Relaxed structures: amorphous SiO2/HfO2 with an oxide layer of 75% Nb and 25% Ra

Each slab has the added oxide between SiO2 below and HfO2 above. Learned potentials melted, quenched and relaxed it. DFT then relaxed only its middle, for up to 12 steps.

A slab (Hf24Nb6O113Ra2Si24), relaxed in r2SCAN:
169
Lattice="10.5 0 0 0 10.5 0 0 0 30" pbc="T T F"
O 7.656 1.917 5.441
O 2.867 2.865 5.405
O 5.545 3.432 5.372
O 0.218 3.483 5.367
O 0.972 0.906 5.504
O 0.403 8.743 5.561
O 8.999 10.304 5.56
O 10.279 6.094 5.678
O 8.203 4.44 5.777
Si 1.363 2.436 5.894
Si 7.058 3.302 5.989
Si 9.795 4.607 6.128
O 2.228 7.192 6.09
Si 0.024 10.211 6.082
Si 7.805 0.562 6.306
Si 4.264 2.882 6.252
Si 0.621 7.326 6.301
O 6.435 10.212 6.301
O 4.045 9.175 6.551
O 4.459 1.349 6.78
Si 3.308 7.849 7.099
Si 5.028 10.358 7.084
O 4.31 6.599 7.389
O 1.403 2.57 7.516
O 4.238 3.925 7.509
O 6.815 3.069 7.56
O 10.083 4.404 7.739
O 0.079 10.281 7.719
O 8.265 0.832 7.851
O 2.075 5.135 7.921
O 0.199 7.421 7.885
Si 3.682 5.298 8.142
Si 1.043 3.939 8.315
O 2.537 8.238 8.488
O 5.268 10.115 8.663
Si 9.358 0.05 8.772
Si 6.582 3.269 9.12
Si 1.117 7.829 9.121
O 8.557 9.218 9.29
O 6.524 4.855 9.448
O 5.167 2.563 9.455
O 3.82 5.466 9.736
O 1.205 3.724 9.868
O 0.854 9.226 9.883
O 9.832 0.957 10.101
O 7.597 2.633 10.243
Si 5.055 9.847 10.251
O 1.128 6.771 10.361
O 7.717 6.886 10.412
Si 7.837 8.496 10.578
O 3.527 9.364 10.603
O 6.247 8.88 10.698
Si 6.834 5.63 10.849
Si 4.771 2.165 10.965
Si 1.992 9.653 10.966
O 3.203 2.388 11.071
O 5.198 0.641 11.193
O 1.621 0.622 11.339
Si 1.929 3.354 11.258
Si 3.836 5.679 11.334
Si 0.118 1.213 11.535
O 5.414 5.868 11.65
Si 7.306 3.086 11.808
O 7.697 4.665 11.845
O 2.697 4.62 11.938
Si 1.518 7.105 11.923
O 8.723 8.79 11.856
O 0.608 2.728 11.998
O 5.666 3.029 12.006
O 3.13 6.968 12.016
O 1.441 8.745 12.242
O 10.038 0.475 12.858
O 8.001 2.126 12.867
O 0.36 6.649 12.912
Hf 9.983 8.909 13.421
O 8.804 7.314 14.27
O 9.064 4.156 14.36
Nb 8.681 1.273 14.475
Nb 10.006 5.615 14.513
O 8.54 9.893 14.593
O 1.333 5.253 15.092
O 0.526 8.949 15.108
O 10.126 1.853 15.428
O 7.282 1.522 15.725
Nb 8.034 7.957 15.938
O 9.731 5.93 16.334
O 6.668 9.287 16.338
O 6.973 6.622 16.391
O 1.811 0.52 16.662
O 4.608 0.832 16.959
Nb 1.258 5.523 16.984
O 1.723 7.369 17.01
Hf 0.865 9.24 17.029
O 0.485 3.678 17.146
Nb 6.324 0.458 17.175
Nb 0.6 1.794 17.231
O 9.324 8.215 17.264
O 9.873 0.275 17.422
Ra 8.099 4.087 17.538
O 2.88 4.955 17.74
Ra 4.441 7.471 17.687
O 7.459 1.31 18.509
O 2.389 2.174 18.735
O 2.666 9.418 18.684
O 0.285 5.903 18.809
O 5.523 9.811 18.781
O 5.279 5.267 18.885
Hf 3.752 0.545 19.149
O 10.278 2.033 19.064
O 5.052 2.258 19.062
Hf 3.87 3.863 19.2
Hf 9.365 7.403 19.22
O 0.156 9.151 19.154
O 7.842 6.232 19.349
Hf 9.157 0.269 19.477
O 8.084 8.962 19.584
O 7.517 3.773 20.242
O 2.427 4.073 20.539
Hf 6.398 5.506 20.525
Hf 6.474 2.172 20.563
Hf 1.139 2.29 20.563
Hf 1.186 5.688 20.648
O 2.386 7.312 20.552
Hf 1.572 9.141 20.569
Hf 6.391 9.349 20.594
O 2.442 0.512 20.725
O 7.674 0.555 20.904
O 5.609 7.474 20.89
O 5.04 0.414 20.998
O 10.264 7.328 21.044
O 10.417 0.459 21.059
O 5.058 3.897 21.066
O 10.491 3.942 21.095
O 1.056 2.187 22.695
O 6.305 2.186 22.693
O 1.058 5.687 22.696
O 6.307 5.688 22.695
O 1.057 9.186 22.694
O 6.307 9.186 22.695
O 3.778 2.185 22.889
O 9.029 2.184 22.888
O 3.778 5.683 22.89
O 9.029 5.683 22.89
O 3.779 9.182 22.89
O 9.028 9.184 22.89
Hf 4.892 0.434 23.177
Hf 10.142 0.434 23.177
Hf 4.892 3.933 23.178
Hf 10.144 3.933 23.178
Hf 4.893 7.433 23.179
Hf 10.143 7.434 23.178
Hf 2.306 2.182 24.278
Hf 7.556 2.182 24.278
Hf 2.306 5.682 24.281
Hf 7.557 5.682 24.28
Hf 2.307 9.181 24.28
Hf 7.556 9.181 24.279
O 1.011 0.436 24.652
O 3.452 0.432 24.701
O 6.26 0.437 24.651
O 8.702 0.432 24.701
O 1.01 3.936 24.652
O 3.452 3.932 24.704
O 6.261 3.936 24.65
O 8.702 3.932 24.703
O 1.01 7.437 24.654
O 3.451 7.43 24.703
O 6.26 7.436 24.654
O 8.701 7.431 24.702

A slab (Hf24Nb6O113Ra2Si24), relaxed in r2SCAN:
169
Lattice="10.5 0 0 0 10.5 0 0 0 30" pbc="T T F"
O 1.528 5.65 5.363
O 10.086 7.745 5.462
O 4.692 8.739 5.504
O 2.846 0.21 5.612
O 0.362 1.265 5.638
O 2.357 2.89 5.564
O 7.409 8.107 5.551
O 3.949 4.829 5.988
Si 0.961 7.053 6.044
O 2.122 8.178 5.983
O 8.904 10.155 6.032
Si 1.901 1.433 6.126
Si 2.369 4.428 6.118
Si 8.849 8.543 6.184
Si 3.306 9.261 6.21
O 8.444 2.309 6.264
O 6.804 4.389 6.277
Si 5.981 8.136 6.314
Si 9.491 1.085 6.484
Si 5.364 5.053 6.758
O 5.612 6.641 6.797
Si 8.04 3.655 7.087
O 9.398 4.539 7.339
O 1.598 4.3 7.573
O 0.579 6.617 7.562
O 6.166 9.104 7.622
O 1.927 1.31 7.759
O 8.875 8.168 7.758
O 3.611 9.394 7.81
O 9.86 1.13 8.071
Si 0.256 5.11 8.077
O 5.057 4.369 8.188
O 7.438 3.297 8.564
Si 4.966 9.235 8.701
Si 0.757 1.27 8.875
Si 6.101 3.866 9.318
Si 8.758 8.309 9.356
O 5.103 0.062 9.625
O 0.454 5.089 9.677
O 4.837 7.949 9.69
O 0.507 2.561 9.784
O 1.128 0.077 9.9
O 8.008 6.977 9.87
O 7.905 9.587 9.864
O 10.202 8.42 10.088
O 5.199 2.919 10.26
O 6.547 4.992 10.33
Si 1.05 3.844 10.554
O 2.637 3.548 10.808
Si 0.336 9.639 10.966
Si 7.279 6.2 11.066
Si 5.281 0.312 11.219
Si 4.775 7.852 11.306
Si 4.037 2.947 11.388
Si 8.045 9.99 11.47
O 9.609 0.046 11.608
O 6.83 0.632 11.629
O 4.169 1.369 11.81
O 6.014 6.926 11.83
O 3.376 7.324 11.883
O 4.948 9.363 11.927
O 0.311 4.098 11.96
O 8.388 5.549 12.056
O 1.35 9.056 12.073
O 7.85 8.76 12.422
O 4.279 3.881 12.73
Si 9.397 4.454 12.664
O 8.662 3.013 12.873
Si 2.278 8.005 12.927
O 1.307 6.709 13.285
O 9.876 5.044 14.105
O 2.961 8.602 14.217
O 8.069 0.355 14.412
Nb 8.896 1.882 14.404
Ra 6.251 8.784 14.404
Si 0.773 5.799 14.478
Nb 3.833 4.155 14.556
O 1.794 4.585 14.86
O 2.974 2.452 14.956
O 0.09 1.807 15.193
O 4.351 5.872 15.278
O 5.215 3.273 15.437
O 7.885 2.987 15.589
O 0.499 6.718 15.802
O 5.034 0.321 15.957
O 8.266 6.15 15.951
Hf 1.399 2.867 16.337
Nb 4.316 1.833 16.496
Nb 8.198 4.446 16.702
Ra 2.408 9.103 16.744
O 9.433 8.915 16.785
O 10.066 3.948 16.918
O 2.579 1.276 17.007
Nb 9.612 7.171 17.05
O 3.096 4.024 17.06
Hf 4.835 6.122 17.201
O 5.86 7.892 17.317
O 6.424 4.779 17.396
O 3.51 7.032 18.299
O 4.894 2.27 18.386
O 8.836 5.572 18.427
O 1.107 2.668 18.529
O 0.388 7.596 18.456
O 8.059 3.052 18.636
O 8.126 7.88 18.698
O 4.78 10.013 18.715
O 0.785 10.39 18.738
O 7.9 10.409 18.773
Nb 6.363 9.037 18.857
O 1.112 5.144 18.952
Hf 9.996 3.875 19.096
Hf 2.768 3.993 19.059
O 4.609 5.012 19.088
Hf 9.705 9.261 19.131
Hf 6.209 3.716 19.219
O 6.05 7.621 20.124
Hf 4.542 0.949 20.223
Hf 1.194 1.164 20.19
O 2.965 2.388 20.244
Hf 8.062 1.288 20.328
Hf 8.135 6.507 20.273
Hf 0.974 6.658 20.329
Hf 4.111 6.768 20.307
O 9.861 2.341 20.409
O 6.267 2.259 20.576
O 2.539 7.821 20.608
O 6.697 5.044 20.651
O 9.754 7.772 20.654
O 6.328 10.252 20.729
O 2.769 5.229 20.782
O 9.738 5.153 20.751
O 9.684 10.416 20.781
O 2.825 10.484 20.766
O 1.045 1.046 22.401
O 4.545 1.044 22.402
O 8.048 1.047 22.402
O 1.048 6.294 22.4
O 4.546 6.294 22.397
O 8.046 6.296 22.4
O 1.05 3.768 22.596
O 4.548 3.768 22.597
O 8.048 3.769 22.595
O 1.052 9.019 22.598
O 4.549 9.018 22.598
O 8.048 9.02 22.596
Hf 2.799 4.882 22.884
Hf 6.298 4.883 22.883
Hf 9.799 4.883 22.882
Hf 2.801 10.133 22.887
Hf 6.299 10.133 22.887
Hf 9.8 10.133 22.885
Hf 1.049 2.296 23.985
Hf 4.549 2.297 23.987
Hf 8.049 2.297 23.985
Hf 1.05 7.546 23.984
Hf 4.548 7.545 23.984
Hf 8.047 7.547 23.984
O 2.796 1.005 24.357
O 6.298 1.004 24.357
O 9.799 1.001 24.357
O 2.799 3.446 24.414
O 6.299 3.445 24.411
O 9.799 3.442 24.408
O 2.801 6.254 24.354
O 6.297 6.253 24.354
O 9.797 6.251 24.355
O 2.799 8.695 24.416
O 6.298 8.694 24.413
O 9.799 8.691 24.408

A slab (Hf24Nb6O113Ra2Si24), relaxed in r2SCAN:
169
Lattice="10.5 0 0 0 10.5 0 0 0 30" pbc="T T F"
O 2.196 9.582 5.286
O 3.457 1.497 5.426
O 4.907 9.695 5.445
O 2.229 6.995 5.571
O 3.56 4.339 5.669
O 10.252 8.343 5.802
Si 3.481 10.419 5.857
Si 1.383 8.343 6.005
O 7.583 8.795 6.056
Si 2.72 5.62 6.335
Si 3.714 2.834 6.355
Si 6.082 9.27 6.521
O 9.355 0.16 6.642
O 10.402 2.577 6.566
O 1.267 4.969 6.656
Si 9.071 9.065 6.713
O 5.261 2.635 6.876
O 6.335 0.138 7.337
Si 0.986 3.529 7.33
Si 9.438 1.567 7.422
O 5.471 8.047 7.385
O 2.467 2.821 7.452
O 3.37 10.364 7.497
O 7.912 2.169 7.575
O 3.667 6.087 7.582
O 1.453 8.596 7.611
Si 6.341 1.71 7.692
O 9.073 8.654 8.301
Si 4.519 7.212 8.394
Si 2.511 9.425 8.515
O 0.241 3.894 8.703
O 10.253 1.353 8.816
O 9.43 6.233 9.042
O 3.45 8.221 9.105
O 5.696 1.781 9.167
O 5.431 6.499 9.533
Si 0.078 5.225 9.631
Si 9.108 7.707 9.62
O 1.565 10.193 9.581
O 1.414 6.184 9.868
Si 0.47 0.768 10.122
O 7.655 7.676 10.343
O 4.13 10.374 10.427
Si 4.887 1.328 10.466
O 10.338 8.058 10.676
O 3.8 2.464 10.894
Si 6.229 7.07 10.85
O 9.679 0.343 11.014
O 1.284 1.76 11.1
O 10.211 4.666 11.123
Si 1.274 7.32 11.079
O 5.223 8.183 11.448
O 2.483 8.359 11.402
Si 3.929 9.137 11.523
O 6.045 1.216 11.564
Si 2.513 2.462 11.888
O 6.501 5.96 12.008
O 1.993 3.929 12.299
Si 8.911 0.258 12.412
Si 0.671 4.873 12.438
O 1.165 6.422 12.426
O 7.912 9.476 12.473
Si 6.493 1.909 12.934
O 6.311 3.5 12.902
O 8.095 1.559 13.005
O 3.962 9.837 12.969
O 2.929 1.707 13.276
Si 6.348 5.053 13.358
O 9.904 10.291 13.618
O 10.352 4.546 13.786
Si 3.976 0.617 13.943
O 9.448 7.141 13.87
O 5.497 1.252 14.055
Nb 8.617 8.738 14.123
O 5.061 5.423 14.241
O 7.651 5.178 14.365
O 6.969 8.448 14.849
Nb 9.333 5.567 15.138
O 3.814 7.913 15.279
O 3.39 0.194 15.378
Ra 0.1 1.179 15.714
O 0.659 6.263 15.794
Hf 4.33 6.109 15.945
O 9.142 9.264 16.015
O 2.801 4.695 16.166
O 9.82 4.16 16.459
O 8.796 6.861 16.577
Nb 3.562 9.148 16.635
O 1.61 9.184 16.554
O 4.865 1.985 16.683
O 6.119 6.704 16.722
O 8.091 1.852 16.835
O 5.523 9.695 16.83
Hf 7.237 8.416 16.875
O 1.721 2.698 17.15
Hf 0.106 8.031 17.063
Nb 1.106 4.931 17.211
Nb 3.642 3.134 17.405
O 4.95 4.588 17.486
Hf 6.442 1.062 17.566
O 3.664 7.316 17.707
O 0.905 6.515 18.206
Hf 8.757 3.18 18.346
O 7.553 9.951 18.302
Hf 6.243 5.819 18.528
O 7.988 5.019 18.607
O 6.747 2.684 18.74
O 2.602 4.397 18.691
O 3.443 9.621 18.672
O 0.093 4.086 18.788
O 10.284 9.005 18.78
O 10.088 1.523 18.868
O 3.414 2.007 19.044
O 6.902 7.736 18.977
Hf 1.363 2.541 19.314
Hf 3.492 7.661 19.747
O 5.682 0.536 19.843
O 4.872 6.074 19.981
Nb 6.956 9.395 20.116
Hf 10.097 10.383 20.178
Hf 3.385 0.109 20.372
O 8.161 0.577 20.447
O 1.473 0.805 20.413
Ra 9.885 6.198 20.358
Hf 3.459 4.67 20.539
O 2.336 6.295 20.522
Hf 6.833 2.183 20.652
O 8.508 3.242 20.689
O 5.127 8.785 20.813
O 2.222 8.917 20.823
O 8.623 8.743 20.909
O 5.163 3.375 20.991
O 1.818 3.496 21.003
O 3.457 4.868 22.59
O 6.96 4.87 22.589
O 10.458 4.869 22.589
O 3.455 10.116 22.571
O 6.957 10.117 22.573
O 10.458 10.117 22.571
O 3.462 2.343 22.779
O 6.961 2.345 22.781
O 10.46 2.346 22.78
O 3.46 7.591 22.774
O 6.959 7.59 22.773
O 10.458 7.591 22.772
Hf 1.711 3.46 23.075
Hf 5.21 3.46 23.076
Hf 8.71 3.461 23.075
Hf 1.709 8.708 23.056
Hf 5.21 8.708 23.055
Hf 8.71 8.707 23.056
Hf 3.46 0.869 24.159
Hf 6.961 0.871 24.16
Hf 10.46 0.871 24.159
Hf 3.459 6.128 24.169
Hf 6.959 6.127 24.17
Hf 10.459 6.127 24.169
O 1.707 4.835 24.544
O 5.209 4.836 24.544
O 8.708 4.835 24.545
O 1.71 10.082 24.524
O 5.208 10.082 24.523
O 8.712 10.08 24.524
O 1.711 2.021 24.595
O 5.212 2.02 24.598
O 8.71 2.02 24.597
O 1.708 7.277 24.589
O 5.209 7.278 24.591
O 8.709 7.277 24.591

A slab (Hf24Nb6O113Ra2Si24), relaxed in r2SCAN:
169
Lattice="10.5 0 0 0 10.5 0 0 0 30" pbc="T T F"
O 2.8 1.732 5.245
O 3.78 4.45 5.339
O 2.109 9.531 5.478
O 5.702 6.305 5.593
O 2.849 6.98 5.67
Si 3.501 2.99 6.028
Si 4.111 5.93 5.989
O 8.087 7.658 6.064
Si 2.239 0.499 6.176
Si 1.842 8.138 6.319
O 0.204 7.961 6.376
O 4.866 2.257 6.518
O 8.111 5.045 6.466
Si 7.133 6.383 6.466
O 0.777 1.049 6.603
O 9.102 10.183 6.581
Si 9.228 8.556 6.833
O 8.94 2.442 6.891
Si 9.775 1.052 7.19
O 2.535 3.349 7.292
O 3.264 0.193 7.457
Si 8.142 3.76 7.491
O 4.159 5.885 7.613
O 6.579 3.515 7.769
O 2.259 8.384 7.888
Si 5.511 2.351 7.992
O 6.653 6.576 8.008
O 4.837 8.443 8.022
O 8.918 8.432 8.424
Si 3.508 9.333 8.351
Si 5.133 6.892 8.456
O 6.283 1.079 8.638
O 9.939 0.973 8.81
Si 2.794 3.078 8.861
O 8.663 4.085 9.002
O 4.367 2.756 9.061
O 1.902 1.787 9.33
Si 0.381 1.767 9.9
O 2.572 4.283 9.924
O 3.411 9.609 9.933
O 4.971 6.6 10.014
Si 8.519 8.622 9.977
Si 6.985 0.821 10.053
O 8.023 10.138 10.06
O 0.166 3.35 10.152
Si 9.542 4.49 10.262
O 10.101 5.988 10.276
O 7.792 2.16 10.427
O 7.25 7.771 10.56
O 9.815 8.437 10.922
Si 5.855 7.279 11.209
O 5.949 0.531 11.275
O 0.233 1.226 11.446
Si 2.499 4.348 11.547
Si 3.384 9.073 11.472
O 8.71 4.228 11.646
Nb 0.397 7.053 11.726
O 2.05 8.174 11.739
Si 7.658 3.023 11.782
O 4.825 8.377 11.806
O 6.158 3.585 11.883
O 1.45 5.469 12.003
O 2.119 2.899 12.244
O 3.907 4.796 12.162
O 6.149 6.187 12.349
O 3.448 10.345 12.501
Si 0.815 2.043 12.741
Si 5.417 4.785 12.678
O 7.849 1.935 12.995
Nb 6.573 0.51 13.073
O 9.854 6.731 13.204
O 7.27 9.509 13.491
O 10.383 2.969 13.678
O 1.356 0.922 13.809
Nb 3.175 0.676 14.194
O 5.501 4.478 14.242
O 5.188 1.146 14.264
O 9.963 8.711 14.913
Nb 9.438 7.095 15.148
O 3.283 2.235 15.341
Si 10.074 3.023 15.29
O 3.143 9.828 15.441
Hf 5.295 3.017 15.502
O 9.408 4.478 15.674
O 0.771 6.4 15.729
O 7.615 7.524 15.737
O 9.427 1.684 15.852
O 7.026 2.655 16.159
O 0.945 3.3 16.226
O 5.493 8.923 16.698
O 7.936 10.02 16.667
Si 7.117 8.642 16.839
O 4.357 4.01 16.937
Ra 0.393 9.955 16.937
Nb 0.254 5.151 17.05
Nb 4.073 10.236 17.178
O 9.535 6.82 17.285
Hf 7.987 1.414 17.388
Hf 2.707 2.985 17.356
O 2.568 0.934 17.517
O 5.196 1.182 17.463
O 1.853 4.773 18.032
O 9.7 1.371 18.436
O 7.289 8.01 18.361
Ra 4.732 6.414 18.474
O 9.652 4.689 18.633
O 3.588 9.229 18.639
O 7.222 2.741 18.931
O 7.009 0.222 19.061
O 3.754 2.685 19.22
Hf 8.658 6.589 19.171
Hf 5.633 1.737 19.518
O 6.98 5.503 19.528
O 0.484 9.789 19.622
O 0.253 6.64 19.83
O 1.273 2.777 20.06
Hf 10.39 1.21 20.215
Hf 0.244 4.554 20.44
Hf 7.158 9.392 20.508
Hf 7.527 3.904 20.607
O 8.716 8.1 20.575
O 5.4 8.334 20.576
Hf 3.674 9.409 20.704
O 9.32 2.955 20.773
O 5.578 3.174 20.949
Hf 0.333 8.338 20.865
Hf 3.058 2.963 21.026
O 5.371 0.376 21.077
O 2.171 4.865 21.128
O 2.298 8.096 21.063
O 8.895 0.241 21.196
O 2.364 0.708 21.157
O 8.958 5.442 21.158
O 0.278 4.267 22.767
O 3.779 4.266 22.763
O 7.279 4.265 22.765
O 0.278 9.516 22.763
O 3.779 9.514 22.764
O 7.278 9.515 22.765
O 0.279 1.543 22.961
O 3.779 1.542 22.96
O 7.279 1.543 22.962
O 0.28 6.794 22.958
O 3.779 6.793 22.962
O 7.28 6.792 22.961
Hf 2.028 0.43 23.246
Hf 5.529 0.429 23.248
Hf 9.028 0.431 23.248
Hf 2.028 5.68 23.249
Hf 5.529 5.68 23.249
Hf 9.029 5.68 23.249
Hf 0.279 3.016 24.349
Hf 3.779 3.016 24.347
Hf 7.279 3.017 24.349
Hf 0.279 8.265 24.347
Hf 3.779 8.266 24.349
Hf 7.28 8.265 24.348
O 2.032 4.31 24.721
O 5.525 4.311 24.722
O 9.026 4.312 24.723
O 2.027 9.56 24.719
O 5.528 9.56 24.722
O 9.028 9.56 24.721
O 2.028 1.869 24.772
O 5.529 1.87 24.773
O 9.029 1.871 24.774
O 2.028 7.12 24.773
O 5.53 7.12 24.773
O 9.031 7.119 24.774

A slab (Hf24Nb6O113Ra2Si24), relaxed in r2SCAN:
169
Lattice="10.5 0 0 0 10.5 0 0 0 30" pbc="T T F"
O 2.996 5.014 5.131
O 5.366 3.873 5.532
O 5.246 6.572 5.472
Si 4.455 5.193 5.834
O 0.257 4.085 6.096
O 7.318 8.254 6.067
Si 1.819 4.564 6.199
O 7.016 1.911 6.271
O 10.146 8.079 6.421
Si 5.887 7.631 6.557
O 3.101 0.407 6.653
O 2.465 3.141 6.72
Si 5.922 2.995 6.792
O 4.772 8.794 6.81
O 1.563 6.036 6.862
Si 8.675 8.676 6.905
O 8.685 10.321 6.953
O 2.119 8.527 7.239
Si 8.118 1.306 7.305
Si 0.922 7.451 7.301
Si 3.167 1.871 7.401
O 9.255 2.443 7.416
Si 3.418 9.474 7.386
O 4.739 2.2 7.549
Si 10.026 3.853 7.549
O 4.248 5.209 7.492
O 6.521 4.073 7.883
O 9.201 5.213 7.95
O 6.17 6.789 7.93
O 8.483 7.932 8.33
Si 5.619 5.339 8.403
O 7.323 1.287 8.72
O 0.644 3.569 8.703
Si 9.276 6.598 8.849
O 0.328 7.123 8.795
O 2.486 1.594 8.856
O 3.622 9.763 8.988
Si 2.763 0.325 9.854
O 5.201 5.394 9.927
Si 7.842 1.667 10.253
O 9.336 2.399 10.294
Si 0.222 3.303 10.269
O 8.589 6.314 10.263
O 1.481 9.931 10.267
O 2.589 5.761 10.359
O 6.802 2.772 10.845
O 0.153 4.82 10.897
O 9.642 9.161 10.94
Si 3.985 5.223 10.971
O 7.731 0.327 11.214
O 3.411 0.99 11.196
O 1.336 2.551 11.169
O 3.813 3.623 11.168
Si 0.7 9.027 11.333
Si 1.32 5.877 11.38
O 0.975 7.447 11.438
Si 2.868 2.438 11.737
Si 7.952 6.498 11.724
O 6.837 5.317 11.886
O 7.497 8.068 11.914
Si 8.369 9.474 11.876
Si 6.818 3.706 12.162
O 4.349 6.07 12.31
O 1.801 5.402 12.844
O 0.949 9.681 12.802
O 8.235 3.437 12.91
O 9.033 6.06 12.874
O 5.679 3.307 13.223
O 2.848 2.57 13.354
O 8.898 9.753 13.418
Si 8.948 4.652 13.688
O 4.584 8.672 14
Nb 4.386 6.717 14.122
Si 10.422 9.654 14.065
O 10.336 4.02 14.177
Hf 1.855 4.185 14.41
O 5.595 0.876 14.464
Nb 4.708 2.767 14.783
O 5.932 6.418 14.818
O 3.822 4.56 14.859
O 0.191 8.266 14.884
O 0.164 0.461 15.007
O 8.296 4.917 15.166
Nb 4.566 10.056 15.301
O 3.207 7.125 15.623
O 3.563 1.297 15.754
O 1.494 2.658 15.778
O 1.107 5.615 15.762
O 2.643 9.618 15.803
O 5.742 3.059 16.183
Nb 1.545 7.895 16.25
Nb 1.625 0.898 16.324
Ra 7.92 1.388 16.277
Nb 9.89 4.844 16.259
O 5.551 9.711 16.826
O 9.757 3.218 17.134
O 0.67 9.583 17.138
O 9.527 6.242 17.315
Ra 5.48 6.131 17.591
O 1.509 7.302 17.958
O 1.304 1.307 18.166
O 6.601 1.185 18.726
O 6.738 4.168 18.714
O 9.313 1.024 18.804
O 4.002 4.267 18.819
O 1.25 4.566 18.84
O 4.231 8.271 18.806
O 4.031 1.098 18.868
O 9.565 8.171 19.032
Hf 0.058 9.924 19.029
Hf 5.255 9.984 18.981
Hf 0.028 2.906 19.135
Hf 0.06 6.248 19.201
Hf 5.393 2.813 19.263
O 9.345 4.576 19.279
O 6.986 6.514 20.031
O 6.89 9.607 20.106
O 1.709 9.781 20.131
Hf 2.768 4.586 20.305
Hf 2.779 1.071 20.449
Hf 7.971 1.087 20.395
Hf 7.753 4.651 20.395
O 1.654 6.506 20.438
Hf 3.076 7.953 20.415
O 1.584 2.678 20.47
Hf 8.143 8.044 20.485
O 9.37 2.616 20.837
O 6.769 2.771 20.795
O 4.095 2.775 20.912
O 4.099 6.269 20.892
O 9.412 6.395 20.947
O 4.19 9.874 20.87
O 9.368 9.932 20.891
O 2.954 1.073 22.542
O 8.205 1.073 22.531
O 2.955 4.552 22.54
O 8.206 4.551 22.532
O 2.968 8.062 22.537
O 8.219 8.062 22.527
O 0.235 1.064 22.738
O 5.483 1.063 22.737
O 0.236 4.557 22.738
O 5.484 4.557 22.737
O 0.246 8.06 22.728
O 5.494 8.061 22.725
Hf 4.367 2.811 23.028
Hf 9.619 2.809 23.021
Hf 4.379 6.31 23.019
Hf 9.632 6.308 23.014
Hf 4.379 9.811 23.021
Hf 9.631 9.81 23.013
Hf 1.709 1.061 24.129
Hf 6.962 1.062 24.12
Hf 1.711 4.557 24.128
Hf 6.962 4.557 24.121
Hf 1.717 8.059 24.122
Hf 6.969 8.06 24.113
O 3.005 2.812 24.509
O 5.814 2.811 24.549
O 8.256 2.811 24.5
O 0.572 6.313 24.545
O 3.013 6.309 24.492
O 5.824 6.315 24.541
O 8.264 6.309 24.483
O 0.571 9.807 24.544
O 3.013 9.812 24.493
O 5.825 9.808 24.543
O 8.264 9.813 24.482
O 0.561 2.809 24.551
